Relaxed structures from a DFT study of Ag at the Σ5 (210)[001] symmetric tilt grain boundary in fcc Cu

They can include metastable forms and reference structures, such as a clean host or a free molecule. Learned potentials proposed many of the starting structures, and made any amorphous part.

A bicrystal and its third vector (AgCu179), relaxed in r2SCAN:
180
Lattice="10.727 0 0 3.5757 7.9954 0.0001 0 0.0002 24.7291" pbc="T T T"
Cu 2.681 3.891 -0.001
Cu 6.257 3.891 -0.001
Cu 9.832 3.892 0
Cu 4.469 7.888 -0.001
Cu 8.044 7.887 -0.001
Cu 11.62 7.889 -0.001
Cu 4.467 2.346 1.132
Cu 8.043 2.346 1.133
Cu 11.619 2.347 1.133
Cu 6.255 6.344 1.133
Cu 9.831 6.343 1.133
Cu 13.407 6.343 1.133
Cu 2.68 0.758 1.669
Cu 6.255 0.758 1.667
Cu 9.831 0.758 1.667
Cu 4.468 4.756 1.668
Cu 8.043 4.756 1.669
Cu 11.619 4.756 1.669
Cu 2.681 3.192 2.56
Cu 6.256 3.192 2.56
Cu 9.831 3.192 2.56
Cu 4.468 7.189 2.562
Cu 8.044 7.189 2.561
Cu 11.62 7.189 2.561
Cu 0.892 1.552 3.399
Cu 4.469 1.552 3.4
Cu 8.043 1.552 3.4
Cu 2.681 5.549 3.404
Cu 6.255 5.55 3.403
Cu 9.832 5.549 3.402
Cu 4.468 3.971 4.154
Cu 8.043 3.972 4.153
Cu 11.619 3.972 4.153
Cu 6.256 7.969 4.154
Cu 9.832 7.969 4.152
Cu 13.406 7.969 4.152
Cu 2.681 2.374 4.962
Cu 6.257 2.375 4.964
Cu 9.83 2.375 4.963
Cu 4.468 6.37 4.969
Cu 8.044 6.372 4.967
Cu 11.62 6.37 4.966
Cu 0.891 0.771 5.775
Cu 4.47 0.772 5.777
Cu 8.044 0.771 5.777
Cu 2.681 4.765 5.785
Cu 6.256 4.77 5.784
Cu 9.831 4.769 5.781
Cu 4.47 3.177 6.557
Cu 8.043 3.178 6.557
Cu 11.618 3.174 6.554
Cu 6.255 7.174 6.558
Cu 9.835 7.172 6.555
Cu 13.405 7.171 6.555
Cu 2.68 1.576 7.362
Cu 6.261 1.576 7.369
Cu 9.827 1.575 7.367
Cu 4.465 5.569 7.38
Cu 8.045 5.575 7.374
Cu 11.621 5.564 7.373
Cu 2.679 3.965 8.193
Cu 6.259 3.978 8.186
Cu 9.832 3.973 8.182
Cu 4.46 7.975 8.171
Cu 8.051 7.975 8.172
Cu 11.621 7.968 8.178
Cu 4.476 2.394 8.936
Cu 8.045 2.396 8.941
Cu 11.611 2.395 8.936
Cu 6.253 6.399 8.942
Cu 9.847 6.387 8.937
Cu 13.395 6.382 8.94
Cu 2.678 0.786 9.749
Cu 6.275 0.757 9.774
Cu 9.816 0.758 9.771
Cu 4.465 4.741 9.787
Cu 11.618 4.745 9.792
Cu 8.049 4.761 9.776
Cu 4.435 7.181 10.604
Cu 8.074 7.187 10.604
Cu 2.679 3.178 10.69
Cu 6.281 3.192 10.663
Cu 9.811 3.204 10.668
Cu 11.624 7.182 10.682
Cu 0.842 1.626 11.214
Cu 4.516 1.624 11.214
Cu 8.049 1.594 11.228
Cu 2.682 5.588 11.227
Cu 6.258 5.573 11.213
Cu 9.832 5.604 11.226
Ag 2.677 0.045 12.364
Cu 6.251 0.042 12.364
Cu 9.839 0.035 12.364
Cu 4.479 4.042 12.364
Cu 11.607 4.05 12.364
Cu 8.044 4.051 12.364
Cu 0.842 1.625 13.514
Cu 4.516 1.624 13.514
Cu 8.05 1.595 13.5
Cu 2.682 5.588 13.501
Cu 6.258 5.572 13.514
Cu 9.831 5.604 13.502
Cu 2.679 3.179 14.038
Cu 11.624 7.182 14.046
Cu 6.281 3.192 14.065
Cu 9.811 3.204 14.06
Cu 4.436 7.18 14.124
Cu 8.074 7.187 14.124
Cu 4.465 4.741 14.94
Cu 11.618 4.746 14.935
Cu 2.678 0.786 14.979
Cu 6.275 0.757 14.954
Cu 9.816 0.758 14.957
Cu 8.049 4.761 14.952
Cu 4.476 2.394 15.792
Cu 8.046 2.396 15.787
Cu 11.611 2.396 15.792
Cu 6.253 6.399 15.785
Cu 9.847 6.388 15.791
Cu 13.395 6.382 15.788
Cu 2.679 3.965 16.535
Cu 6.258 3.978 16.542
Cu 9.832 3.974 16.546
Cu 4.46 7.975 16.557
Cu 8.051 7.975 16.556
Cu 11.622 7.969 16.551
Cu 4.465 5.57 17.348
Cu 2.68 1.576 17.366
Cu 6.261 1.576 17.359
Cu 9.827 1.575 17.361
Cu 8.045 5.575 17.354
Cu 11.621 5.564 17.355
Cu 4.47 3.177 18.171
Cu 8.043 3.179 18.171
Cu 11.618 3.174 18.174
Cu 6.255 7.174 18.17
Cu 9.835 7.173 18.173
Cu 13.405 7.171 18.172
Cu 2.682 4.766 18.943
Cu 6.255 4.771 18.944
Cu 9.831 4.769 18.947
Cu 0.89 0.772 18.952
Cu 4.471 0.773 18.951
Cu 8.044 0.772 18.951
Cu 2.681 2.375 19.766
Cu 6.257 2.376 19.764
Cu 9.83 2.376 19.765
Cu 4.468 6.371 19.759
Cu 8.044 6.373 19.761
Cu 11.621 6.371 19.762
Cu 4.468 3.972 20.574
Cu 8.043 3.973 20.575
Cu 11.619 3.972 20.575
Cu 6.256 7.97 20.574
Cu 9.832 7.97 20.576
Cu 13.406 7.969 20.576
Cu 0.892 1.553 21.328
Cu 4.469 1.553 21.328
Cu 8.044 1.553 21.328
Cu 2.681 5.55 21.325
Cu 6.255 5.551 21.326
Cu 9.832 5.551 21.325
Cu 2.68 3.193 22.168
Cu 6.256 3.193 22.168
Cu 9.831 3.193 22.169
Cu 4.468 7.189 22.166
Cu 8.044 7.19 22.167
Cu 11.62 7.19 22.168
Cu 2.68 0.758 23.059
Cu 6.255 0.758 23.061
Cu 9.831 0.758 23.061
Cu 4.468 4.756 23.06
Cu 8.043 4.756 23.06
Cu 11.619 4.757 23.06
Cu 4.467 2.347 23.595
Cu 8.043 2.347 23.596
Cu 11.619 2.347 23.595
Cu 6.255 6.344 23.595
Cu 9.831 6.344 23.595
Cu 13.407 6.344 23.595

A bicrystal and its third vector (Cu180), relaxed in r2SCAN:
180
Lattice="10.727 0 0 3.5757 7.9954 0 0 0 24.6589" pbc="T T T"
Cu 2.683 3.919 0
Cu 6.258 3.919 0
Cu 9.834 3.919 0
Cu 4.471 7.917 0
Cu 8.046 7.917 0
Cu 11.622 7.917 0
Cu 4.469 2.375 1.133
Cu 8.045 2.375 1.133
Cu 11.62 2.375 1.133
Cu 6.257 6.372 1.133
Cu 9.833 6.372 1.133
Cu 13.408 6.372 1.133
Cu 2.681 0.787 1.666
Cu 6.257 0.787 1.666
Cu 9.833 0.787 1.666
Cu 4.469 4.785 1.666
Cu 8.045 4.785 1.666
Cu 11.62 4.785 1.666
Cu 2.682 3.22 2.559
Cu 6.257 3.22 2.559
Cu 9.833 3.22 2.559
Cu 4.47 7.218 2.559
Cu 8.045 7.218 2.559
Cu 11.621 7.218 2.559
Cu 0.894 1.58 3.4
Cu 4.47 1.58 3.4
Cu 8.045 1.58 3.4
Cu 2.682 5.577 3.4
Cu 6.257 5.577 3.4
Cu 9.833 5.577 3.4
Cu 2.681 0.001 4.15
Cu 6.257 0.001 4.15
Cu 9.833 0.001 4.15
Cu 4.469 3.999 4.15
Cu 8.045 3.999 4.15
Cu 11.621 3.999 4.15
Cu 2.682 2.4 4.963
Cu 6.258 2.4 4.963
Cu 9.833 2.4 4.963
Cu 4.47 6.398 4.963
Cu 8.045 6.398 4.963
Cu 11.621 6.398 4.963
Cu 0.894 0.797 5.778
Cu 4.47 0.797 5.778
Cu 8.045 0.797 5.778
Cu 2.682 4.794 5.778
Cu 6.257 4.794 5.778
Cu 9.833 4.794 5.778
Cu 4.469 3.201 6.552
Cu 8.045 3.201 6.552
Cu 11.621 3.201 6.552
Cu 6.257 7.199 6.552
Cu 9.833 7.199 6.552
Cu 13.409 7.199 6.552
Cu 2.682 1.597 7.367
Cu 6.257 1.597 7.367
Cu 9.833 1.597 7.367
Cu 4.469 5.595 7.367
Cu 8.045 5.595 7.367
Cu 11.621 5.595 7.367
Cu 2.682 3.997 8.179
Cu 6.258 3.997 8.179
Cu 9.833 3.997 8.179
Cu 4.47 7.994 8.179
Cu 8.046 7.994 8.179
Cu 11.621 7.994 8.179
Cu 4.47 2.418 8.929
Cu 8.045 2.418 8.929
Cu 11.621 2.418 8.929
Cu 6.257 6.416 8.929
Cu 9.833 6.416 8.929
Cu 13.409 6.416 8.929
Cu 2.682 0.778 9.771
Cu 6.257 0.778 9.771
Cu 9.833 0.778 9.771
Cu 4.469 4.775 9.771
Cu 8.045 4.775 9.771
Cu 11.621 4.775 9.771
Cu 2.682 3.211 10.663
Cu 6.258 3.211 10.663
Cu 9.833 3.211 10.663
Cu 4.47 7.209 10.663
Cu 8.046 7.209 10.663
Cu 11.621 7.209 10.663
Cu 0.894 1.623 11.197
Cu 4.47 1.623 11.197
Cu 8.046 1.623 11.197
Cu 2.682 5.621 11.197
Cu 6.258 5.621 11.197
Cu 9.834 5.621 11.197
Cu 2.681 0.079 12.329
Cu 6.256 0.079 12.329
Cu 9.832 0.079 12.329
Cu 4.469 4.076 12.329
Cu 8.044 4.076 12.329
Cu 11.62 4.076 12.329
Cu 0.894 1.623 13.462
Cu 4.47 1.623 13.462
Cu 8.046 1.623 13.462
Cu 2.682 5.621 13.462
Cu 6.258 5.621 13.462
Cu 9.834 5.621 13.462
Cu 2.682 3.211 13.995
Cu 6.258 3.211 13.995
Cu 9.833 3.211 13.995
Cu 4.47 7.209 13.995
Cu 8.046 7.209 13.995
Cu 11.621 7.209 13.995
Cu 2.682 0.778 14.888
Cu 6.257 0.778 14.888
Cu 9.833 0.778 14.888
Cu 4.469 4.775 14.888
Cu 8.045 4.775 14.888
Cu 11.621 4.775 14.888
Cu 4.47 2.418 15.729
Cu 8.045 2.418 15.729
Cu 11.621 2.418 15.729
Cu 6.257 6.416 15.729
Cu 9.833 6.416 15.729
Cu 13.409 6.416 15.729
Cu 2.682 3.997 16.48
Cu 6.258 3.997 16.48
Cu 9.833 3.997 16.48
Cu 4.47 7.994 16.48
Cu 8.046 7.994 16.48
Cu 11.621 7.994 16.48
Cu 2.682 1.597 17.292
Cu 6.257 1.597 17.292
Cu 9.833 1.597 17.292
Cu 4.469 5.595 17.292
Cu 8.045 5.595 17.292
Cu 11.621 5.595 17.292
Cu 4.469 3.201 18.107
Cu 8.045 3.201 18.107
Cu 11.621 3.201 18.107
Cu 6.257 7.199 18.107
Cu 9.833 7.199 18.107
Cu 13.409 7.199 18.107
Cu 0.894 0.797 18.881
Cu 4.47 0.797 18.881
Cu 8.045 0.797 18.881
Cu 2.682 4.794 18.881
Cu 6.257 4.794 18.881
Cu 9.833 4.794 18.881
Cu 2.682 2.4 19.696
Cu 6.258 2.4 19.696
Cu 9.833 2.4 19.696
Cu 4.47 6.398 19.696
Cu 8.045 6.398 19.696
Cu 11.621 6.398 19.696
Cu 2.681 0.001 20.509
Cu 6.257 0.001 20.509
Cu 9.833 0.001 20.509
Cu 4.469 3.999 20.509
Cu 8.045 3.999 20.509
Cu 11.621 3.999 20.509
Cu 0.894 1.58 21.259
Cu 4.47 1.58 21.259
Cu 8.045 1.58 21.259
Cu 2.682 5.577 21.259
Cu 6.257 5.577 21.259
Cu 9.833 5.577 21.259
Cu 2.682 3.22 22.1
Cu 6.257 3.22 22.1
Cu 9.833 3.22 22.1
Cu 4.47 7.218 22.1
Cu 8.045 7.218 22.1
Cu 11.621 7.218 22.1
Cu 2.681 0.787 22.993
Cu 6.257 0.787 22.993
Cu 9.833 0.787 22.993
Cu 4.469 4.785 22.993
Cu 8.045 4.785 22.993
Cu 11.62 4.785 22.993
Cu 4.469 2.375 23.526
Cu 8.045 2.375 23.526
Cu 11.62 2.375 23.526
Cu 6.257 6.372 23.526
Cu 9.833 6.372 23.526
Cu 13.408 6.372 23.526

A bicrystal and its third vector (AgCu59), relaxed in r2SCAN:
60
Lattice="5.3635 -3.9977 -0.0001 1.7878 3.9977 0.0001 0 0.0007 24.8649" pbc="T T T"
Cu 0.886 -0.09 0
Cu 4.462 -0.089 0
Cu 2.678 -1.637 1.135
Cu 6.253 -1.637 1.135
Cu 4.466 -3.226 1.675
Cu 2.677 0.772 1.676
Cu 4.466 -0.79 2.564
Cu 2.678 3.207 2.564
Cu 0.891 1.568 3.405
Cu 4.467 1.568 3.405
Cu 2.679 -0.011 4.162
Cu 6.256 -0.011 4.162
Cu 4.468 -1.608 4.973
Cu 2.68 2.39 4.973
Cu 0.894 0.789 5.787
Cu 4.469 0.788 5.784
Cu 2.682 -0.807 6.567
Cu 6.257 -0.805 6.565
Cu 4.469 -2.404 7.379
Cu 2.684 1.592 7.378
Cu 0.898 -0.009 8.184
Cu 4.469 0 8.181
Cu 2.683 -1.584 8.964
Cu 6.26 -1.594 8.951
Cu 4.482 -3.221 9.78
Cu 2.677 0.794 9.786
Cu 4.501 -0.775 10.612
Cu 2.654 3.193 10.648
Cu 0.845 1.632 11.272
Cu 4.529 1.615 11.258
Cu 6.262 0.031 12.433
Ag 2.689 0.062 12.433
Cu 0.845 1.633 13.593
Cu 4.529 1.615 13.607
Cu 2.654 3.193 14.217
Cu 4.501 -0.775 14.253
Cu 4.482 -3.221 15.085
Cu 2.677 0.794 15.079
Cu 2.683 -1.583 15.9
Cu 6.261 -1.593 15.914
Cu 0.898 -0.009 16.681
Cu 4.47 0 16.685
Cu 4.47 -2.404 17.486
Cu 2.684 1.593 17.487
Cu 2.682 -0.806 18.298
Cu 6.257 -0.804 18.3
Cu 0.894 0.79 19.078
Cu 4.469 0.789 19.081
Cu 4.468 -1.607 19.892
Cu 2.68 2.391 19.892
Cu 2.679 -0.01 20.703
Cu 6.256 -0.01 20.703
Cu 0.891 1.57 21.46
Cu 4.467 1.57 21.46
Cu 4.466 -0.789 22.3
Cu 2.678 3.208 22.301
Cu 4.466 -3.225 23.19
Cu 2.677 0.774 23.189
Cu 2.678 -1.635 23.73
Cu 6.253 -1.636 23.73

A bicrystal and its third vector (Cu60), relaxed in r2SCAN:
60
Lattice="5.3635 -3.9977 0 1.7878 3.9977 0 0 0 24.6823" pbc="T T T"
Cu 0.89 -0.089 0
Cu 4.466 -0.089 0
Cu 2.679 -1.635 1.133
Cu 6.255 -1.635 1.133
Cu 4.467 -3.222 1.672
Cu 2.679 0.775 1.672
Cu 4.468 -0.786 2.561
Cu 2.68 3.212 2.561
Cu 0.892 1.574 3.403
Cu 4.468 1.574 3.403
Cu 2.681 -0.004 4.156
Cu 6.256 -0.004 4.156
Cu 4.469 -1.6 4.968
Cu 2.681 2.398 4.968
Cu 0.894 0.796 5.783
Cu 4.469 0.796 5.783
Cu 2.682 -0.796 6.558
Cu 6.258 -0.796 6.558
Cu 4.47 -2.398 7.373
Cu 2.682 1.6 7.373
Cu 0.895 0.004 8.185
Cu 4.471 0.004 8.185
Cu 2.683 -1.574 8.938
Cu 6.259 -1.574 8.938
Cu 4.471 -3.212 9.78
Cu 2.684 0.786 9.78
Cu 4.472 -0.775 10.669
Cu 2.684 3.222 10.669
Cu 0.896 1.635 11.208
Cu 4.472 1.635 11.208
Cu 2.685 0.089 12.341
Cu 6.261 0.089 12.341
Cu 0.896 1.635 13.475
Cu 4.472 1.635 13.475
Cu 4.472 -0.775 14.013
Cu 2.684 3.222 14.013
Cu 4.471 -3.212 14.902
Cu 2.684 0.786 14.902
Cu 2.683 -1.574 15.744
Cu 6.259 -1.574 15.744
Cu 0.895 0.004 16.497
Cu 4.471 0.004 16.497
Cu 4.47 -2.398 17.309
Cu 2.682 1.6 17.309
Cu 2.682 -0.796 18.124
Cu 6.258 -0.796 18.124
Cu 0.894 0.796 18.9
Cu 4.469 0.796 18.9
Cu 4.469 -1.6 19.715
Cu 2.681 2.398 19.715
Cu 2.681 -0.004 20.526
Cu 6.256 -0.004 20.526
Cu 0.892 1.574 21.279
Cu 4.468 1.574 21.279
Cu 4.468 -0.786 22.121
Cu 2.68 3.212 22.121
Cu 4.467 -3.222 23.011
Cu 2.679 0.775 23.011
Cu 2.679 -1.635 23.549
Cu 6.255 -1.635 23.549

A bicrystal and its third vector (AgCu29), relaxed in r2SCAN:
{"group": "Amm2", "cell": {"a": 25.032, "b": 3.576, "c": 7.995}, "sites": [["Ag", "2b", 0.5, 0, 0.2542], ["Cu", "2a", 0, 0, 0.7386], ["Cu", "4c", 0.0453, 0, 0.0451], ["Cu", "4c", 0.0669, 0, 0.3465], ["Cu", "4c", 0.1025, 0, 0.651], ["Cu", "4c", 0.1361, 0, 0.946], ["Cu", "4c", 0.1664, 0, 0.2483], ["Cu", "4c", 0.1988, 0, 0.5487], ["Cu", "4c", 0.2312, 0, 0.8484], ["Cu", "4c", 0.2626, 0, 0.1488], ["Cu", "4c", 0.2951, 0, 0.449], ["Cu", "4c", 0.327, 0, 0.7493], ["Cu", "4c", 0.3584, 0, 0.0507], ["Cu", "4c", 0.3913, 0, 0.3486], ["Cu", "4c", 0.4239, 0, 0.6506], ["Cu", "4c", 0.4516, 0, 0.9534]]}

A bicrystal and its third vector (Cu30), relaxed in r2SCAN:
{"group": "Cmcm", "cell": {"a": 3.576, "b": 7.995, "c": 24.686}, "sites": [["Cu", "4c", 0, 0.2618, 0.25], ["Cu", "8f", 0, 0.0449, 0.7041], ["Cu", "8f", 0, 0.0534, 0.1121], ["Cu", "8f", 0, 0.1504, 0.0157], ["Cu", "8f", 0, 0.2493, 0.5816], ["Cu", "8f", 0, 0.3465, 0.6823], ["Cu", "8f", 0, 0.3488, 0.1463], ["Cu", "8f", 0, 0.4502, 0.0487]]}
